Relaxed point defects in Na2BeSiO4 (Pca21)

Each is one defect in a periodic cell, named by the atoms that it adds and removes. Nearby atoms may have rearranged, and its site needn't be the most stable one. Unless it was free, the lattice is the bulk crystal's, which may come from another functional.

Be in place of one O atom (Be17Na32O63Si16, charge -4), loosely relaxed in r2SCAN:
128
Lattice="0 -9.7956 0 -9.8379 0 0 0 0 -13.8164" pbc="T T T"
Be -2.164 -7.508 -13.799
Na -4.827 -5.034 -13.784
Be -2.236 -2.529 -13.759
Be -7.276 -7.189 -13.673
Na -9.7 -4.993 -13.676
Be -7.236 -2.433 -13.723
Na -0.077 -9.508 -13.593
O -0.827 -1.865 -13.29
O -0.806 -6.947 -13.219
O -5.763 -3.031 -13.247
O -5.888 -7.934 -13.094
O -3.344 -8.003 -12.865
O -8.247 -6.487 -12.648
O -3.211 -2.954 -12.507
O -8.166 -2.215 -12.402
Na -7.047 -0.055 -12.326
Na -2.107 -5.279 -12.077
Na -7.391 -4.442 -12.054
Si -4.67 -7.58 -12.048
Si -4.741 -2.598 -12.039
Si -9.759 -2.322 -12.001
Na -2.543 -0.32 -11.905
Si -9.575 -7.457 -11.723
O -4.841 -5.975 -11.711
O -0.222 -3.892 -11.666
O -4.912 -1.01 -11.728
O -0.892 -8.775 -11.592
Na -6.975 -6.74 -10.753
O -0.412 -6.265 -10.689
O -5.088 -3.465 -10.707
O -0.45 -1.504 -10.705
O -4.516 -8.385 -10.638
Be -0.206 -9.647 -10.406
Be -8.206 -8.788 -10.394
Be -4.707 -5.036 -10.355
Be -9.768 -4.811 -10.324
Na -2.278 -2.814 -10.326
Na -2.271 -7.558 -10.241
Be -4.748 -0.167 -10.226
Na -7.186 -2.083 -10.099
O -3.166 -5.21 -9.887
O -8.164 -4.526 -9.849
O -3.31 -0.827 -9.641
O -5.744 -5.485 -9.161
O -1.122 -9.214 -9.049
O -0.854 -4.286 -9.019
O -5.727 -0.484 -9.02
Si -7.259 -9.477 -8.761
Na -9.623 -7.341 -8.686
Na -5.051 -7.591 -8.554
Si -2.271 -4.951 -8.563
Si -7.157 -4.858 -8.611
Na -4.75 -2.461 -8.572
Na -9.714 -2.259 -8.595
Si -2.407 -0.161 -8.464
O -6.739 -3.487 -7.818
O -1.966 -6.308 -7.716
O -7.884 -1.036 -7.727
O -3.027 -3.849 -7.618
O -3.182 -8.835 -7.543
O -7.796 -5.875 -7.514
O -1.832 -1.36 -7.498
O -6.759 -8.507 -7.367
Na -9.765 -0.011 -7.121
Na -9.815 -5.036 -6.98
Na -4.962 -4.824 -6.949
Be -7.52 -2.348 -6.918
Na -5.113 -0.05 -6.871
Be -2.744 -7.435 -6.799
Be -7.529 -7.303 -6.713
Be -2.596 -2.541 -6.724
O -9.053 -7.869 -6.281
O -4.153 -6.762 -6.259
O -8.961 -3.044 -6.345
O -4.026 -1.893 -6.216
O -1.787 -7.705 -5.47
O -1.66 -2.968 -5.462
O -6.602 -2.094 -5.533
Na -7.563 -9.655 -5.41
O -6.683 -6.908 -5.313
Na -2.646 -0.126 -5.317
Na -2.593 -5.155 -5.231
Na -7.576 -4.726 -5.212
Si -0.217 -7.435 -5.087
Si -0.108 -2.569 -5.134
Si -5.069 -2.389 -5.071
Si -5.113 -7.251 -5.027
O -9.683 -0.974 -4.865
O -4.815 -8.839 -4.767
O -9.765 -5.844 -4.833
O -4.739 -3.969 -4.808
O -9.58 -3.393 -3.759
O -9.774 -8.302 -3.724
O -4.718 -6.401 -3.672
O -4.823 -1.542 -3.695
Be -0.1 -4.982 -3.469
Be -0.169 -0.137 -3.479
Be -5.095 -9.723 -3.43
Be -5.018 -4.795 -3.419
Na -2.677 -2.665 -3.409
Na -7.564 -2.212 -3.4
Na -7.627 -7.288 -3.25
Na -2.619 -7.499 -3.238
O -1.742 -0.562 -3.115
O -6.652 -9.436 -2.987
O -1.657 -5.278 -3.029
O -6.556 -4.357 -3.01
O -4.053 -9.267 -2.253
O -8.881 -5.497 -2.32
O -8.993 -0.599 -2.259
O -3.986 -4.282 -2.231
Si -7.491 -4.844 -1.763
Si -2.614 -0.119 -1.808
Si -7.606 -9.744 -1.695
Si -2.576 -4.945 -1.728
Na -0.056 -7.357 -1.555
Na -0.057 -2.534 -1.582
Na -5.054 -2.422 -1.594
Na -4.959 -7.342 -1.521
O -1.793 -8.74 -1.066
O -7.944 -8.378 -0.893
O -2.946 -6.288 -0.915
O -6.68 -5.987 -0.939
O -7.921 -3.556 -0.86
O -3.007 -1.407 -0.883
O -1.799 -3.853 -0.812
O -6.855 -1.058 -0.748
Na -4.792 -0.031 -0.023

Be in place of one O atom (Be17Na32O63Si16, charge +3, atomic moments summing to 0.4 μB), loosely relaxed in r2SCAN:
128
Lattice="0 -9.7956 0 -9.8379 0 0 0 0 -13.8164" pbc="T T T"
Be -2.3 -7.335 -13.757
Be -7.239 -7.307 -13.724
Be -2.273 -2.519 -13.725
Be -7.191 -2.393 -13.692
O -5.793 -7.94 -13.22
O -0.867 -6.711 -13.225
O -5.771 -3.024 -13.158
O -0.869 -1.809 -13.103
Na -2.637 -0.128 -12.56
O -3.239 -7.658 -12.461
O -3.189 -2.97 -12.46
Na -7.243 -9.609 -12.402
O -8.187 -7.061 -12.393
O -8.097 -1.985 -12.363
Na -7.265 -4.742 -12.283
Si -4.79 -7.404 -12.057
Na -2.293 -5.111 -12.077
Si -9.764 -7.239 -12.009
Si -4.704 -2.591 -12.009
Si -9.638 -2.328 -12.003
O -4.851 -0.958 -11.772
O -0.353 -8.815 -11.737
O -5.143 -5.847 -11.712
O -0.082 -3.89 -11.695
Be -0.928 -9.767 -10.696
O -5.037 -8.284 -10.675
O -0.194 -6.399 -10.635
O -4.982 -3.374 -10.597
O -0.056 -1.406 -10.576
Be -4.844 -0.028 -10.535
Na -7.094 -6.968 -10.425
Na -2.386 -7.482 -10.31
Be -4.815 -5.007 -10.326
Be -9.746 -4.803 -10.339
Na -2.288 -2.667 -10.305
Na -7.063 -2.446 -10.251
O -2.505 -0.215 -10.221
O -3.323 -5.458 -9.805
O -8.226 -4.433 -9.79
Be -9.218 -0.526 -9.464
O -0.998 -4.324 -9.228
O -5.554 -0.549 -9.191
O -5.863 -5.48 -9.148
O -0.49 -9.328 -9.032
Si -6.941 -9.598 -8.8
Na -4.703 -7.289 -8.568
Si -2.347 -4.971 -8.593
Si -7.247 -4.874 -8.568
Si -2.066 -0.046 -8.632
Na -9.761 -7.197 -8.466
O -8.101 -0.948 -8.499
Na -9.653 -2.759 -8.416
Na -4.824 -2.56 -8.43
O -2.874 -8.683 -7.888
O -1.854 -1.415 -7.824
O -6.734 -8.465 -7.696
O -1.872 -6.227 -7.665
O -3.078 -3.831 -7.685
O -6.809 -3.541 -7.708
O -7.968 -5.981 -7.625
Na -4.763 -9.584 -6.911
Na -4.99 -4.865 -6.883
Be -2.593 -7.388 -6.797
Na -0.095 -5.029 -6.796
Be -2.627 -2.523 -6.806
Na -9.731 -0.2 -6.805
Be -7.563 -7.306 -6.747
Be -7.46 -2.695 -6.6
O -8.961 -8.002 -6.275
O -4.081 -6.853 -6.338
O -8.947 -3.013 -6.3
O -4.008 -1.805 -6.275
O -1.658 -2.907 -5.554
O -6.598 -1.926 -5.594
O -1.697 -7.836 -5.53
O -6.633 -6.966 -5.473
Si -0.15 -7.529 -5.076
Si -5.068 -7.249 -5.083
Na -2.695 -5.074 -5.132
Si -0.135 -2.588 -5.065
Si -5.052 -2.287 -5.107
Na -7.438 -9.525 -5.049
Na -7.605 -4.904 -4.951
Na -2.622 -0.179 -5.035
O -4.8 -8.831 -4.785
O -9.7 -5.949 -4.782
O -4.858 -3.883 -4.842
O -9.689 -1.016 -4.771
O -4.732 -6.336 -3.772
O -9.631 -3.478 -3.755
O -9.702 -8.367 -3.706
O -4.796 -1.472 -3.723
Be -5.048 -9.668 -3.409
Be -0.128 -5.062 -3.423
Be -5.046 -4.742 -3.436
Be -0.12 -0.156 -3.398
Na -2.665 -7.478 -3.312
Na -2.674 -2.61 -3.347
Na -7.554 -2.282 -3.345
Na -7.633 -7.227 -3.249
O -1.663 -5.372 -2.975
O -6.578 -9.306 -2.906
O -6.575 -4.401 -2.894
O -1.658 -0.537 -2.918
O -3.999 -9.195 -2.261
O -3.99 -4.256 -2.292
O -8.92 -5.494 -2.234
O -8.919 -0.635 -2.238
Si -7.555 -9.747 -1.685
Si -2.612 -4.922 -1.733
Si -7.549 -4.828 -1.659
Na -0.1 -2.516 -1.658
Si -2.622 -0.06 -1.701
Na -0.146 -7.368 -1.622
Na -5.037 -7.265 -1.647
Na -5.046 -2.411 -1.614
O -1.907 -8.701 -0.791
O -7.993 -8.449 -0.795
O -3.044 -6.215 -0.839
O -1.85 -3.777 -0.846
O -3.047 -1.331 -0.754
O -6.827 -5.956 -0.723
O -7.971 -3.536 -0.742
O -6.817 -1.065 -0.745
Na -4.933 -0.062 -0.154
Na -0.017 -9.694 -0.079
Na -4.855 -4.958 -0.042
Na -9.835 -4.78 -0.048

Be in place of one O atom (Be17Na32O63Si16, charge -1, atomic moments summing to 0.4 μB), loosely relaxed in r2SCAN:
128
Lattice="0 -9.7956 0 -9.8379 0 0 0 0 -13.8164" pbc="T T T"
Na -0.039 -9.703 -13.801
Na -9.756 -4.91 -13.809
Be -2.415 -7.385 -13.672
Be -7.118 -2.496 -13.716
Be -2.233 -2.519 -13.647
O -5.804 -7.733 -13.332
O -5.641 -3.045 -13.211
O -0.778 -1.865 -13.182
O -0.978 -6.74 -13.131
O -8.211 -6.835 -12.528
O -3.287 -7.817 -12.371
O -8.038 -2.026 -12.414
O -3.142 -2.667 -12.307
Na -2.468 -5.006 -12.207
Na -2.331 -0.187 -12.159
Na -7.265 -9.551 -12.114
Si -4.829 -7.395 -12.055
Na -7.339 -4.575 -12.066
Si -9.726 -7.193 -12.005
Si -4.728 -2.511 -11.974
Si -9.594 -2.32 -11.991
O -0.13 -8.785 -11.733
O -5.07 -5.81 -11.725
O -0.061 -3.898 -11.692
O -5.149 -0.942 -11.737
O -5.235 -8.276 -10.736
O -0.074 -6.366 -10.608
O -5.029 -3.368 -10.611
O -0.045 -1.439 -10.641
Be -9.687 -9.619 -10.357
Na -7.221 -7.034 -10.366
Be -4.828 -0.052 -10.411
Na -2.227 -7.474 -10.281
Be -4.783 -4.979 -10.344
Be -9.685 -4.757 -10.325
Na -2.132 -2.594 -10.253
Na -7.081 -2.203 -10.204
O -3.248 -0.438 -10.016
O -8.148 -9.167 -9.915
O -3.236 -5.351 -9.867
O -8.138 -4.365 -9.857
O -0.914 -9.176 -9.183
O -5.821 -5.482 -9.17
O -0.88 -4.314 -9.145
O -5.789 -0.473 -9.146
Si -7.197 -9.587 -8.664
Si -2.329 -0.059 -8.724
Na -4.842 -7.413 -8.603
Si -2.254 -5.006 -8.609
Si -7.163 -4.735 -8.614
Na -9.688 -2.38 -8.576
Na -9.662 -7.278 -8.511
Na -4.628 -2.383 -8.539
O -3.162 -8.754 -7.865
O -1.928 -1.407 -7.889
O -1.857 -6.364 -7.795
O -6.631 -3.391 -7.849
O -7.951 -0.925 -7.787
O -6.831 -8.294 -7.739
O -7.897 -5.772 -7.591
O -2.959 -3.914 -7.616
Na -4.914 -4.858 -7.021
Be -7.448 -2.254 -6.972
Na -4.992 -9.743 -6.895
Be -2.638 -7.532 -6.911
Na -0.121 -0.077 -6.934
Be -7.538 -7.16 -6.784
Na -0.082 -4.934 -6.764
Be -2.458 -2.536 -6.816
O -8.845 -2.912 -6.579
O -8.995 -7.725 -6.262
O -4 -6.807 -6.304
O -3.886 -1.9 -6.233
O -1.683 -8.24 -5.782
O -6.481 -1.832 -5.705
O -1.415 -2.876 -5.602
O -6.561 -6.875 -5.522
Na -7.27 -4.549 -5.436
Na -7.585 -9.546 -5.261
Na -2.743 -4.885 -5.277
Si -0.345 -7.56 -5.156
Si -9.628 -2.606 -5.151
Si -5.025 -7.235 -5.104
Si -5.021 -2.315 -5.142
Na -2.634 -0.328 -5.13
O -4.974 -3.928 -4.86
O -4.818 -8.828 -4.788
O -0.791 -6.028 -4.812
O -9.615 -0.957 -4.843
O -9.709 -8.307 -3.783
O -4.683 -6.388 -3.756
O -4.789 -1.504 -3.737
Na -7.617 -7.169 -3.457
Be -9.025 -3.915 -3.466
Be -0.121 -0.136 -3.476
Be -5.078 -9.694 -3.412
Na -2.642 -7.633 -3.414
Be -0.732 -5.346 -3.387
Be -4.825 -4.786 -3.388
Na -2.381 -2.552 -3.386
Na -7.144 -2.06 -3.375
O -0.676 -3.884 -3.017
O -1.711 -0.346 -3.007
O -6.656 -9.339 -2.931
O -3.46 -4.377 -2.631
O -5.977 -4.368 -2.356
O -4.073 -9.249 -2.206
O -1.428 -6.098 -2.231
O -9.016 -0.575 -2.218
Si -7.54 -4.665 -1.935
Na -5.132 -7.31 -1.717
Si -2.638 -0.057 -1.698
Si -7.581 -0.047 -1.672
Na -4.782 -2.573 -1.617
Na -9.821 -7.577 -1.548
Si -2.523 -5.102 -1.515
Na -9.825 -2.526 -1.422
O -7.407 -6.237 -1.276
O -2.937 -1.419 -0.854
O -6.782 -1.274 -0.95
O -1.964 -8.726 -0.732
O -7.957 -8.697 -0.583
O -3.343 -6.208 -0.608
O -1.948 -3.971 -0.492
O -7.867 -3.794 -0.527
Na -5.303 -5.129 -0.138
Na -4.967 -0.083 -0.064
Be -7.353 -7.307 -0.02

Be in place of one O atom (Be17Na32O63Si16, charge -3, atomic moments summing to 0.4 μB), loosely relaxed in r2SCAN:
128
Lattice="0 -9.7956 0 -9.8379 0 0 0 0 -13.8164" pbc="T T T"
Be -2.194 -7.503 -13.794
Na -4.832 -5.019 -13.793
Be -2.241 -2.527 -13.757
Be -7.286 -7.201 -13.683
Na -9.704 -5.004 -13.712
Be -7.232 -2.43 -13.72
Na -0.084 -9.542 -13.633
O -0.817 -1.875 -13.298
O -0.827 -6.943 -13.203
O -5.765 -3.025 -13.237
O -5.923 -7.946 -13.057
O -3.36 -8.002 -12.828
O -8.281 -6.522 -12.654
O -3.211 -2.916 -12.487
O -8.164 -2.197 -12.394
Na -7.086 -0.057 -12.34
Na -2.119 -5.255 -12.082
Na -7.418 -4.44 -12.092
Si -4.696 -7.557 -12.042
Si -4.748 -2.581 -12.031
Si -9.758 -2.356 -12.017
Na -2.546 -0.336 -11.967
Si -9.604 -7.43 -11.776
O -4.869 -5.952 -11.721
O -0.191 -3.929 -11.695
O -4.938 -0.991 -11.721
O -0.851 -8.803 -11.614
Na -6.987 -6.716 -10.75
O -0.396 -6.289 -10.682
O -5.082 -3.445 -10.692
O -0.456 -1.54 -10.719
O -4.595 -8.351 -10.624
Be -0.19 -9.731 -10.469
Be -8.187 -8.798 -10.372
Be -4.711 -5.023 -10.353
Na -2.27 -7.584 -10.253
Be -9.754 -4.819 -10.33
Na -2.299 -2.812 -10.319
Be -4.737 -0.146 -10.244
Na -7.201 -2.095 -10.095
O -3.167 -5.221 -9.897
O -8.151 -4.537 -9.866
O -3.289 -0.764 -9.67
O -5.75 -5.48 -9.163
O -1.025 -9.265 -9.075
O -5.747 -0.461 -9.052
O -0.847 -4.292 -9.043
Si -7.243 -9.501 -8.673
Na -9.617 -7.324 -8.665
Si -2.263 -4.955 -8.578
Si -7.158 -4.847 -8.609
Na -4.743 -2.436 -8.572
Na -9.724 -2.282 -8.584
Na -5.013 -7.549 -8.527
Si -2.352 -0.157 -8.484
O -6.752 -3.464 -7.832
O -1.948 -6.307 -7.729
O -7.901 -1.017 -7.716
O -3.127 -8.814 -7.591
O -3.024 -3.85 -7.641
O -7.803 -5.88 -7.528
O -1.831 -1.377 -7.523
O -6.737 -8.508 -7.348
Na -9.829 -5.026 -6.969
Na -9.797 -0.034 -7.042
Na -4.961 -4.814 -6.949
Be -7.529 -2.346 -6.9
Na -5.051 -0.023 -6.879
Be -2.719 -7.427 -6.805
Be -7.525 -7.293 -6.702
Be -2.599 -2.549 -6.73
O -9.044 -7.874 -6.287
O -4.144 -6.773 -6.278
O -8.961 -3.04 -6.348
O -4.026 -1.89 -6.227
O -1.776 -7.716 -5.479
O -1.658 -2.971 -5.469
O -6.602 -2.082 -5.543
Na -7.535 -9.637 -5.371
O -6.669 -6.902 -5.325
Na -2.641 -0.134 -5.293
Na -2.6 -5.159 -5.22
Na -7.577 -4.726 -5.201
Si -0.209 -7.441 -5.087
Si -0.106 -2.579 -5.126
Si -5.07 -2.379 -5.076
Si -5.097 -7.243 -5.031
O -9.686 -0.984 -4.854
O -4.817 -8.835 -4.768
O -9.755 -5.852 -4.827
O -4.749 -3.96 -4.81
O -9.582 -3.408 -3.754
O -9.757 -8.314 -3.729
O -4.707 -6.392 -3.677
O -4.829 -1.532 -3.698
Be -0.099 -4.995 -3.46
Be -0.164 -0.144 -3.473
Be -5.094 -9.716 -3.426
Be -5.014 -4.788 -3.419
Na -2.681 -2.666 -3.409
Na -7.562 -2.218 -3.399
Na -7.62 -7.275 -3.262
Na -2.617 -7.507 -3.241
O -1.737 -0.561 -3.101
O -6.649 -9.41 -2.967
O -1.651 -5.302 -3.011
O -6.552 -4.358 -2.992
O -8.881 -5.505 -2.305
O -4.059 -9.264 -2.244
O -3.985 -4.281 -2.228
O -8.993 -0.61 -2.248
Si -7.49 -4.85 -1.754
Si -2.618 -0.112 -1.803
Si -7.611 -9.746 -1.691
Si -2.58 -4.949 -1.723
Na -0.07 -7.367 -1.567
Na -0.062 -2.55 -1.587
Na -5.05 -2.412 -1.596
Na -4.967 -7.331 -1.542
O -1.809 -8.732 -1.046
O -7.969 -8.401 -0.855
O -2.962 -6.283 -0.893
O -6.692 -5.999 -0.918
O -3.006 -1.393 -0.863
O -1.814 -3.858 -0.795
O -7.918 -3.569 -0.835
O -6.86 -1.053 -0.736
Na -4.808 -0.016 -0.03

Be in place of one Na atom (Be17Na31O64Si16, charge +1), loosely relaxed in r2SCAN:
128
Lattice="0 -9.7956 0 -9.8379 0 0 0 0 -13.8164" pbc="T T T"
Be -2.243 -7.381 -13.686
Be -7.194 -7.335 -13.736
Be -2.348 -2.519 -13.735
Be -7.167 -2.438 -13.71
Be -0.657 -9.726 -13.295
O -0.821 -6.748 -13.287
O -5.742 -7.951 -13.228
O -5.707 -3.075 -13.233
O -0.754 -1.536 -13.183
O -3.183 -7.79 -12.455
O -8.106 -6.949 -12.429
O -3.149 -2.786 -12.38
O -8.07 -2.094 -12.381
Na -7.269 -9.661 -12.253
Si -9.665 -7.25 -12.102
Na -2.279 -5.03 -12.081
Na -7.148 -4.733 -12.121
O -0.134 -8.924 -12.001
Si -4.742 -7.47 -12.028
Si -4.745 -2.563 -12.017
Si -9.631 -2.289 -11.99
Na -2.754 -0.291 -11.939
O -4.994 -5.879 -11.762
O -0.203 -3.855 -11.791
O -5.027 -0.966 -11.771
O -5.014 -8.316 -10.654
O -0.192 -6.44 -10.735
O -5.047 -3.415 -10.661
O -0.116 -1.477 -10.618
Be -9.758 -9.696 -10.36
Be -4.778 -5.018 -10.364
Be -9.722 -4.794 -10.403
Na -7.135 -7.194 -10.28
Be -4.874 -0.132 -10.344
Na -2.314 -7.453 -10.249
Na -2.223 -2.635 -10.196
Na -7.153 -2.344 -10.211
O -8.284 -9.214 -9.878
O -3.247 -5.373 -9.88
O -8.18 -4.472 -9.945
O -3.377 -0.593 -9.774
O -1.045 -9.164 -9.336
O -5.955 -0.59 -9.253
O -5.837 -5.493 -9.211
O -0.896 -4.342 -9.206
Si -7.303 -9.701 -8.654
Si -7.225 -4.834 -8.663
Na -9.731 -7.317 -8.583
Si -2.297 -4.953 -8.627
Na -4.78 -2.409 -8.562
Si -2.349 -0.065 -8.626
Na -4.824 -7.363 -8.523
Na -9.715 -2.451 -8.506
O -6.831 -8.416 -7.764
O -6.821 -3.488 -7.822
O -3.059 -8.713 -7.714
O -1.895 -6.252 -7.727
O -7.956 -5.944 -7.719
O -3.025 -3.786 -7.748
O -1.834 -1.335 -7.737
O -8.025 -1.041 -7.735
Na -5.005 -9.666 -6.921
Na -0.038 -5.019 -6.935
Na -4.967 -4.723 -6.943
Be -7.553 -2.371 -6.85
Na -0.079 -0.077 -6.939
Be -2.659 -7.385 -6.816
Be -7.576 -7.286 -6.834
Be -2.61 -2.477 -6.826
O -9.021 -7.921 -6.338
O -4.097 -6.723 -6.322
O -8.952 -3.058 -6.312
O -4.029 -1.811 -6.299
O -1.682 -2.904 -5.556
O -6.589 -1.966 -5.569
O -1.731 -7.756 -5.519
O -6.65 -6.951 -5.52
Na -7.576 -9.598 -5.157
Na -2.627 -5.063 -5.229
Na -7.591 -4.755 -5.187
Na -2.604 -0.155 -5.169
Si -0.171 -7.459 -5.115
Si -5.085 -7.199 -5.105
Si -0.137 -2.577 -5.126
Si -5.046 -2.27 -5.099
O -9.735 -0.979 -4.88
O -4.76 -8.772 -4.783
O -9.724 -5.878 -4.82
O -4.767 -3.853 -4.786
O -9.688 -8.33 -3.763
O -4.783 -6.33 -3.754
O -9.656 -3.408 -3.752
O -4.746 -1.414 -3.727
Be -0.124 -5.004 -3.451
Be -0.049 -0.151 -3.485
Be -4.962 -9.61 -3.395
Na -2.692 -7.42 -3.398
Be -5.043 -4.749 -3.429
Na -2.658 -2.676 -3.406
Na -7.56 -2.325 -3.412
Na -7.584 -7.188 -3.349
O -1.675 -5.279 -2.989
O -6.586 -4.397 -2.951
O -1.527 -0.593 -2.871
O -6.412 -9.181 -2.761
O -8.752 -0.619 -2.432
O -8.934 -5.505 -2.268
O -3.776 -9.131 -2.22
O -4.009 -4.323 -2.196
Si -7.498 -9.743 -1.664
Na -5.052 -7.348 -1.68
Si -2.595 -4.958 -1.696
Si -7.543 -4.856 -1.714
Na -5.077 -2.447 -1.656
Na -0.06 -2.391 -1.652
Si -2.494 -0.153 -1.661
Na -0.029 -7.502 -1.599
O -2.947 -6.356 -0.9
O -6.808 -6.023 -0.836
O -7.946 -3.572 -0.783
O -3.065 -1.43 -0.83
O -6.792 -1.109 -0.761
O -8 -8.507 -0.726
O -1.868 -3.844 -0.715
O -1.64 -9.015 -0.531
Na -4.891 -5.058 -0.083
Na -9.763 -4.805 -0.059
Na -4.892 -0.097 -0.122

Be in place of one Si atom (Be17Na32O64Si15, charge -2), relaxed in r2SCAN:
128
Lattice="0 -9.7956 0 -9.8379 0 0 0 0 -13.8164" pbc="T T T"
Be -7.201 -7.288 -13.761
Be -7.229 -2.428 -13.758
Be -2.265 -7.4 -13.725
Be -2.254 -2.494 -13.732
O -5.749 -8.004 -13.194
O -0.833 -6.757 -13.208
O -5.726 -3.013 -13.196
O -0.831 -1.838 -13.22
Na -7.24 -4.786 -12.467
O -3.187 -7.793 -12.434
O -8.121 -7.004 -12.383
O -3.159 -2.819 -12.411
O -8.115 -1.955 -12.411
Na -7.221 -9.584 -12.177
Na -2.246 -5.029 -12.234
Na -2.305 -0.207 -12.121
Si -4.743 -7.476 -12.027
Si -9.682 -7.24 -11.998
Si -4.722 -2.553 -12.01
Si -9.659 -2.32 -12.023
O -5.026 -5.883 -11.76
O -0.094 -3.911 -11.753
O -0.181 -8.818 -11.706
O -5.012 -0.964 -11.724
O -5.024 -8.299 -10.631
O -0.143 -6.371 -10.641
O -4.994 -3.406 -10.638
O -0.157 -1.483 -10.644
Be -9.716 -9.678 -10.351
Be -4.771 -5.02 -10.385
Be -9.69 -4.766 -10.375
Be -4.778 -0.11 -10.356
Na -2.238 -7.513 -10.301
Na -7.13 -7.151 -10.3
Na -2.239 -2.616 -10.256
Na -7.12 -2.317 -10.333
O -8.171 -9.298 -9.884
O -3.227 -5.401 -9.902
O -8.157 -4.402 -9.886
O -3.235 -0.48 -9.877
O -5.81 -5.47 -9.178
O -0.904 -4.299 -9.177
O -5.829 -0.59 -9.182
O -0.902 -9.204 -9.145
Si -7.218 -9.727 -8.633
Si -2.296 -4.965 -8.64
Si -7.209 -4.825 -8.634
Si -2.299 -0.062 -8.616
Na -4.789 -7.363 -8.534
Na -9.703 -7.31 -8.538
Na -4.819 -2.487 -8.533
Na -9.703 -2.416 -8.537
O -3.055 -8.728 -7.717
O -6.798 -8.419 -7.747
O -1.88 -6.267 -7.743
O -7.954 -5.971 -7.742
O -3.062 -3.83 -7.748
O -6.812 -3.52 -7.734
O -1.895 -1.371 -7.732
O -7.961 -1.063 -7.723
Na -4.997 -9.676 -6.922
Na -0.034 -5.002 -6.939
Na -4.992 -4.78 -6.894
Na -0.035 -0.085 -6.944
Be -2.637 -7.399 -6.816
Be -7.55 -7.285 -6.812
Be -2.672 -2.506 -6.827
Be -7.57 -2.393 -6.796
O -8.984 -7.927 -6.312
O -4.07 -6.751 -6.321
O -9.021 -3.026 -6.316
O -4.109 -1.845 -6.33
O -1.708 -7.805 -5.541
O -6.618 -6.892 -5.533
O -1.754 -2.873 -5.549
O -6.653 -2.017 -5.503
Na -2.646 -0.196 -5.174
Si -0.157 -7.461 -5.103
Si -5.073 -7.211 -5.101
Na -2.651 -5.069 -5.11
Si -0.203 -2.558 -5.117
Si -5.095 -2.314 -5.092
Na -7.617 -9.6 -5.023
Na -7.639 -4.736 -4.989
O -9.784 -5.868 -4.853
O -9.793 -0.961 -4.868
O -4.803 -8.803 -4.831
O -4.753 -3.884 -4.814
O -9.689 -8.327 -3.754
O -4.721 -6.374 -3.751
O -9.769 -3.393 -3.755
O -4.767 -1.439 -3.747
Be -0.147 -0.13 -3.464
Be -5.058 -9.642 -3.435
Be -0.121 -5.037 -3.375
Be -5.116 -4.757 -3.406
Na -2.655 -7.504 -3.342
Na -2.683 -2.622 -3.321
Na -7.428 -6.912 -3.092
Na -7.682 -2.541 -3.08
O -1.714 -5.392 -2.963
O -6.565 -4.462 -2.958
O -1.689 -0.467 -2.986
O -6.578 -9.229 -2.934
O -4.006 -9.178 -2.257
O -8.974 -5.446 -2.273
O -8.914 -0.622 -2.322
O -3.991 -4.288 -2.238
Si -7.546 -9.742 -1.726
Si -2.621 -4.959 -1.688
Be -7.553 -4.849 -1.691
Na -5.206 -2.533 -1.691
Si -2.621 -0.052 -1.719
Na -0.04 -7.36 -1.641
Na -5.052 -7.286 -1.605
Na -0.035 -2.595 -1.577
O -1.86 -8.717 -0.82
O -8 -8.51 -0.762
O -3.041 -6.258 -0.785
O -6.852 -6.048 -0.787
O -1.858 -3.848 -0.761
O -7.926 -3.525 -0.765
O -3.021 -1.365 -0.835
O -6.783 -1.08 -0.843
Na -5.009 -4.987 -0.171
Na -9.645 -4.876 -0.159
Na -4.892 -0.16 -0.068
Na -9.806 -9.696 -0.032
